Relaxed structures: R-3c LaAlO3(0001) on P212121 BaSiO3(001)

2 cells of LaAlO3(0001) on 2 of BaSiO3(001), with [2-1-10] along [010]; the film is strained by +4.2% and −1.4% in the plane and −0.4% along its normal. The learned potential PET-MAD placed the film on the substrate, for up to three pairs of terminations. DFT then relaxed up to 6 Å on each side of the interface, with the rest of the substrate held and the rest of the film rigid, and the same atoms of each slab alone.

The interface (18 Al, 12 Ba, 18 La, 90 O and 12 Si atoms), relaxed in r2SCAN+rVV10:
150
Lattice="0 5.5765 0 -9.1388 0 0 0 0 51.84" pbc="T T F"
O -5.666 2.272 6.8
O -1.097 2.272 6.8
Ba -7.881 3.793 7.09
Ba -3.311 3.793 7.09
O -5.672 5.154 7.587
O -1.102 5.154 7.587
Si -5.368 1.128 7.856
Si -0.798 1.128 7.856
O -8.299 1.173 8.237
O -3.729 1.173 8.237
O -6.013 1.515 9.366
O -1.443 1.515 9.366
Si -7.636 1.656 9.685
Si -3.067 1.656 9.685
O -7.934 3.227 9.874
O -3.364 3.227 9.874
Ba -5.594 4.535 10.54
Ba -1.025 4.535 10.54
O -7.98 0.664 10.889
O -3.41 0.664 10.889
O -5.727 3.43 12.924
O -1.158 3.43 12.924
Ba -8.085 1.756 13.247
Ba -3.515 1.756 13.247
O -5.74 0.448 13.835
O -1.171 0.448 13.835
Si -6.04 4.471 14.098
Si -1.471 4.471 14.098
O -7.663 4.358 14.466
O -3.093 4.358 14.466
O -5.378 4.007 15.556
O -0.809 4.007 15.556
Si -8.325 3.893 15.925
Si -3.756 3.893 15.925
O -8.025 2.341 16.188
O -3.456 2.341 16.188
Ba -5.8 1.032 16.775
Ba -1.231 1.032 16.775
O -8.012 4.935 17.099
O -3.443 4.935 17.099
O -1.046 2.145 19.081
O -5.723 2.13 19.175
Ba -3.304 3.841 19.44
Ba -7.868 3.845 19.508
O -5.583 5.115 20.083
O -1.154 5.182 20.167
Si -0.762 1.155 20.307
Si -5.371 1.104 20.352
O -8.284 1.21 20.667
O -3.742 1.337 20.668
O -1.443 1.82 21.681
O -6.019 1.484 21.834
Si -3.029 1.681 22.11
Si -7.654 1.632 22.177
O -7.917 3.207 22.334
O -3.476 3.085 22.752
Ba -0.956 4.413 23.06
O -3.2 0.536 23.212
Ba -5.745 4.521 23.166
O -8.058 0.557 23.275
O -5.974 2.527 25.024
La -3.713 1.963 25.122
O -1.683 3.28 25.467
O -3.914 5.011 25.591
Al -6.673 2.148 26.544
Al -2.335 4.66 26.487
O -7.646 0.831 27.263
O -2.674 0.85 27.35
La -0.681 2.197 27.431
O -7.366 3.539 27.422
O -5.19 1.82 27.475
O -0.744 4.721 27.473
La -5.223 4.866 27.497
O -3.134 3.591 27.681
Al -8.299 4.923 28.385
Al -3.699 2.053 28.554
O -4.3 0.529 29.592
O -0.01 0.652 29.563
O -2.206 2.228 29.649
O -8.929 3.419 29.611
La -2.14 4.868 29.639
O -6.785 5.09 29.57
La -6.812 2.059 29.665
O -4.697 3.306 29.661
Al -0.691 2.08 30.689
Al -5.258 4.843 30.688
O -5.897 0.756 31.799
O -1.603 0.752 31.765
O -8.323 1.881 31.785
La -3.748 2.1 31.783
O -6.173 3.54 31.765
O -1.328 3.544 31.799
O -3.753 4.669 31.785
La -8.318 4.888 31.783
Al -6.796 2.075 32.868
Al -2.227 4.863 32.868
O -3.126 0.604 33.937
O -7.695 3.393 33.937
O -7.419 0.608 33.968
La -0.701 2.052 33.953
O -5.271 2.269 33.951
O -2.85 3.396 33.968
La -5.271 4.84 33.953
O -0.702 5.057 33.951
Al -3.75 2.075 35.037
Al -8.319 4.864 35.037
O -8.944 0.756 36.137
O -4.65 0.752 36.102
O -2.23 1.881 36.123
La -6.795 2.1 36.121
O -4.374 3.544 36.137
O -0.08 3.54 36.102
O -6.799 4.669 36.123
La -2.225 4.888 36.121
Al -0.704 2.075 37.205
Al -5.273 4.863 37.205
O -6.172 0.604 38.275
O -1.327 0.608 38.306
La -3.748 2.052 38.291
O -8.317 2.269 38.288
O -5.896 3.396 38.306
O -1.602 3.393 38.275
La -8.317 4.84 38.291
O -3.748 5.057 38.288
Al -6.812 2.091 39.372
Al -2.234 4.857 39.37
O -7.746 0.808 40.426
O -7.382 3.595 40.428
O -0.719 4.658 40.394
La -5.263 4.904 40.398
O -2.9 0.757 40.487
O -5.308 1.869 40.525
La -0.774 2.08 40.464
O -3.154 3.546 40.49
Al -8.367 4.875 41.478
Al -3.789 2.078 41.705
La -6.901 2.058 42.548
O -8.891 3.348 42.464
O -0.172 0.493 42.566
La -2.239 4.91 42.595
O -6.872 5.134 42.553
O -2.202 2.216 42.67
O -4.765 3.4 42.679
O -4.418 0.557 42.753
Al -5.386 4.843 43.51
Al -0.749 2.503 43.711
O -1.27 4.026 44.519
O -8.561 1.833 44.679
La -8.334 5.133 44.764
O -6.119 4.799 45.043

The strained slab of R-3c LaAlO3(0001) alone (18 Al, 18 La and 54 O atoms), relaxed in r2SCAN+rVV10:
90
Lattice="0 5.5765 0 -9.1388 0 0 0 0 33.6" pbc="T T F"
O -5.911 2.277 6.802
La -3.72 1.846 7.003
O -3.577 5.108 7.186
O -1.682 2.977 7.311
Al -2.204 4.492 8.149
Al -6.657 2.112 8.32
O -7.632 0.809 9.052
O -2.714 0.861 9.245
La -0.671 2.063 9.216
O -7.294 3.535 9.177
O -0.715 4.718 9.174
O -5.177 1.789 9.268
La -5.166 4.88 9.251
O -3.169 3.599 9.382
Al -8.268 4.876 10.135
Al -3.683 2.06 10.342
O -0.013 0.622 11.334
O -6.751 5.089 11.307
O -4.297 0.551 11.395
La -6.79 2.052 11.428
O -2.196 2.285 11.43
O -4.679 3.334 11.404
O -8.9 3.409 11.351
La -2.143 4.87 11.374
Al -0.682 2.089 12.459
Al -5.245 4.853 12.454
O -1.593 0.758 13.527
O -8.312 1.887 13.548
La -3.737 2.107 13.546
O -6.162 3.547 13.527
O -3.742 4.676 13.548
La -8.307 4.895 13.546
O -5.886 0.762 13.562
O -1.317 3.55 13.562
Al -6.785 2.081 14.63
Al -2.216 4.869 14.63
O -7.408 0.614 15.731
O -3.115 0.611 15.7
La -0.69 2.058 15.716
O -5.26 2.275 15.713
O -7.684 3.399 15.7
O -2.839 3.402 15.731
La -5.26 4.847 15.716
O -0.691 5.064 15.713
Al -3.739 2.082 16.799
Al -8.308 4.87 16.799
O -8.933 0.762 17.899
O -4.639 0.758 17.865
O -2.219 1.887 17.886
La -6.784 2.107 17.884
O -0.069 3.547 17.865
O -4.363 3.55 17.899
O -6.789 4.676 17.886
La -2.214 4.895 17.884
Al -0.693 2.081 18.968
Al -5.262 4.869 18.968
O -6.161 0.611 20.038
O -1.592 3.399 20.038
O -1.316 0.614 20.068
La -3.737 2.058 20.053
O -8.306 2.275 20.051
O -5.885 3.402 20.068
La -8.306 4.847 20.053
O -3.737 5.064 20.051
Al -6.801 2.098 21.134
Al -2.223 4.864 21.133
O -7.735 0.814 22.189
O -2.889 0.763 22.25
La -0.763 2.086 22.226
O -7.371 3.602 22.19
O -0.708 4.664 22.157
La -5.252 4.911 22.16
O -5.297 1.875 22.287
O -3.143 3.553 22.253
Al -8.356 4.881 23.24
Al -3.779 2.084 23.467
O -8.88 3.355 24.226
O -0.161 0.499 24.328
La -6.89 2.064 24.311
O -6.862 5.141 24.315
O -2.191 2.222 24.433
O -4.754 3.406 24.442
La -2.228 4.916 24.357
O -4.407 0.564 24.515
Al -5.375 4.85 25.273
Al -0.739 2.51 25.474
O -1.259 4.032 26.281
O -8.55 1.84 26.442
La -8.323 5.14 26.526
O -6.108 4.806 26.806
